Relaxed structures: I4/m Nb4N5(100) on Fm-3m Cu(111)

3 cells of Nb4N5(100) on 16 of Cu(111), with [001] along [1-21]; the film is strained by +2.3% and −2.0% in the plane and +0.3% along its normal. The learned potential PET-MAD placed the film on the substrate, for up to three pairs of terminations. DFT then relaxed up to 6 Å on each side of the interface, with the rest of the substrate held and the rest of the film rigid, and the same atoms of each slab alone.

The strained slab of I4/m Nb4N5(100) alone (60 N and 48 Nb atoms), relaxed in r2SCAN+rVV10:
108
Lattice="0 4.3716 0 -20.1915 0 0 0 0 26.88" pbc="T T F"
N -14.201 2.226 6.833
N -7.471 2.226 6.833
N -0.74 2.226 6.833
Nb -14.229 0.04 7.079
Nb -7.499 0.04 7.08
Nb -0.768 0.04 7.079
N -16.143 0.04 7.559
N -9.413 0.04 7.559
N -2.682 0.04 7.559
Nb -16.182 2.226 7.731
Nb -9.452 2.226 7.731
Nb -2.721 2.226 7.731
N -18.145 2.226 8.215
N -11.415 2.226 8.215
N -4.684 2.226 8.214
N -13.519 0.04 8.883
N -6.788 0.04 8.883
N -0.058 0.04 8.883
Nb -19.928 2.226 8.934
Nb -13.197 2.226 8.934
Nb -6.467 2.226 8.934
N -15.435 2.226 9.634
N -8.704 2.226 9.634
N -1.974 2.226 9.634
Nb -15.592 0.04 9.736
Nb -8.862 0.04 9.736
Nb -2.131 0.04 9.736
Nb -17.528 2.226 10.26
Nb -10.797 2.226 10.26
Nb -4.067 2.226 10.26
N -17.566 0.04 10.421
N -10.835 0.04 10.421
N -4.104 0.04 10.421
Nb -19.635 0.039 10.989
Nb -12.905 0.039 10.989
Nb -6.174 0.039 10.989
N -19.557 2.225 11.082
N -12.827 2.225 11.082
N -6.096 2.225 11.082
N -14.86 0.041 11.734
N -8.129 0.041 11.734
N -1.399 0.041 11.734
N -16.903 2.226 12.34
N -10.172 2.226 12.34
N -3.442 2.226 12.34
Nb -16.793 0.035 12.458
Nb -10.062 0.035 12.458
Nb -3.332 0.035 12.458
N -18.864 0.035 13.041
N -12.134 0.035 13.041
N -5.403 0.035 13.041
Nb -18.916 2.232 13.198
Nb -12.185 2.232 13.198
Nb -5.455 2.232 13.198
Nb -14.167 0.035 13.684
Nb -7.436 0.035 13.684
Nb -0.706 0.035 13.684
N -14.221 2.238 13.84
N -7.49 2.238 13.84
N -0.76 2.238 13.84
Nb -16.295 2.24 14.419
Nb -9.564 2.24 14.419
Nb -2.834 2.24 14.419
N -16.181 0.046 14.54
N -9.45 0.046 14.54
N -2.72 0.046 14.54
N -18.225 2.234 15.143
N -11.495 2.234 15.143
N -4.764 2.234 15.143
N -13.528 0.048 15.848
N -6.798 0.048 15.848
N -0.067 0.048 15.848
Nb -20.157 2.235 15.899
Nb -13.427 2.235 15.899
Nb -6.696 2.235 15.899
N -15.508 2.234 16.46
N -8.778 2.234 16.46
N -2.047 2.234 16.46
Nb -15.566 0.045 16.563
Nb -8.835 0.045 16.563
Nb -2.105 0.045 16.563
Nb -17.518 2.23 17.143
Nb -10.788 2.23 17.143
Nb -4.057 2.23 17.143
N -17.633 0.044 17.258
N -10.903 0.044 17.258
N -4.172 0.044 17.258
Nb -19.812 0.049 18.013
Nb -13.081 0.049 18.013
Nb -6.351 0.049 18.013
N -19.625 2.235 17.986
N -12.894 2.235 17.986
N -6.163 2.235 17.986
N -14.922 0.052 18.617
N -8.192 0.052 18.617
N -1.461 0.052 18.617
Nb -16.867 0.053 19.11
Nb -10.137 0.053 19.11
Nb -3.406 0.053 19.11
N -16.947 2.237 19.301
N -10.216 2.237 19.301
N -3.486 2.237 19.301
Nb -18.839 2.231 19.779
Nb -12.108 2.231 19.779
Nb -5.378 2.231 19.779
N -18.878 0.051 19.997
N -12.148 0.051 19.997
N -5.418 0.051 19.997
